Relaxed crystal structures

Cu3FeF6 (P-31m), relaxed in r2SCAN+U:
{"group": "P-31m", "cell": {"a": 5.314, "c": 5.29}, "sites": [["Cu", "3f", 0.5, 0, 0], ["Fe", "1b", 0, 0, 0.5], ["F", "6k", 0.2975, 0, 0.2857]]}

Cs2FeF6 (I4/mmm), relaxed in HSE06:
{"group": "I4/mmm", "cell": {"a": 6.603, "c": 8.67}, "sites": [["Fe", "2a", 0, 0, 0], ["Cs", "4d", 0, 0.5, 0.25], ["F", "4e", 0, 0, 0.2019], ["F", "8h", 0.2005, 0.2005, 0]]}

Na2FeF6 (P42/mnm), relaxed in r2SCAN+U:
{"group": "P4_2/mnm", "cell": {"a": 4.901, "c": 9.921}, "sites": [["Fe", "2a", 0, 0, 0], ["Na", "4e", 0, 0, 0.3298], ["F", "4f", 0.2552, 0.2552, 0], ["F", "8j", 0.3148, 0.3148, 0.3616]]}

FeAuF6 (P-1), relaxed in r2SCAN+U:
{"group": "P-1", "cell": {"a": 6.074, "b": 5.788, "c": 5.459, "alpha": 53.79, "beta": 53.6, "gamma": 49.11}, "sites": [["Fe", "1a", 0, 0, 0], ["Au", "1h", 0.5, 0.5, 0.5], ["F", "2i", 0.7134, 0.1012, 0.4192], ["F", "2i", 0.3751, 0.7614, 0.1219], ["F", "2i", 0.0287, 0.3664, 0.8085]]}

TlFeF6 (P-31c), relaxed in r2SCAN+U:
{"group": "P-31c", "cell": {"a": 5.115, "c": 9.679}, "sites": [["Fe", "2b", 0, 0, 0], ["Tl", "2d", "2/3", "1/3", 0.25], ["F", "12i", 0.311, 0.0071, 0.117]]}

Tl3FeF6 (P21/c), relaxed in r2SCAN+U:
{"group": "P2_1/n", "cell": {"a": 5.94, "b": 6.829, "c": 9.058, "beta": 89.05}, "sites": [["Fe", "2a", 0, 0, 0], ["Tl", "2d", 0, 0, 0.5], ["Tl", "4e", 0.5109, 0.9628, 0.239], ["F", "4e", 0.0546, 0.0687, 0.2051], ["F", "4e", 0.721, 0.1521, 0.0051], ["F", "4e", 0.1747, 0.2255, 0.935]]}
